Relaxed crystal structures

Pd2InBi2 (I4/mmm), relaxed in r2SCAN:
{"group": "I4/mmm", "cell": {"a": 3.342, "c": 19.909}, "sites": [["In", "2a", 0, 0, 0], ["Pd", "4e", 0, 0, 0.4221], ["Bi", "4e", 0, 0, 0.1686]]}

Pd2InBi2 (P4/mmm), relaxed in r2SCAN:
{"group": "P4/mmm", "cell": {"a": 3.318, "c": 10.689}, "sites": [["In", "1a", 0, 0, 0], ["Pd", "2h", 0.5, 0.5, 0.1461], ["Bi", "2g", 0, 0, 0.3169]]}

Pd3In2Bi4 (P4/mmm), relaxed in r2SCAN:
{"group": "P4/mmm", "cell": {"a": 3.328, "c": 19.476}, "sites": [["Pd", "1a", 0, 0, 0], ["In", "2h", 0.5, 0.5, 0.0815], ["Pd", "2g", 0, 0, 0.1602], ["Bi", "2h", 0.5, 0.5, 0.2535], ["Bi", "2g", 0, 0, 0.4215]]}

Pd2InBi (P4/mmm), relaxed in r2SCAN:
{"group": "P4/mmm", "cell": {"a": 3.347, "c": 6.972}, "sites": [["In", "1a", 0, 0, 0], ["Bi", "1b", 0, 0, 0.5], ["Pd", "2h", 0.5, 0.5, 0.2137]]}

Pd2InBi2 (P4/mmm), relaxed in r2SCAN:
{"group": "P4/mmm", "cell": {"a": 3.345, "c": 19.901}, "sites": [["Pd", "1a", 0, 0, 0], ["In", "2h", 0.5, 0.5, 0.0794], ["Pd", "2g", 0, 0, 0.1558], ["Bi", "2h", 0.5, 0.5, 0.2472], ["Bi", "2g", 0, 0, 0.4099], ["Pd", "1d", 0.5, 0.5, 0.5]]}
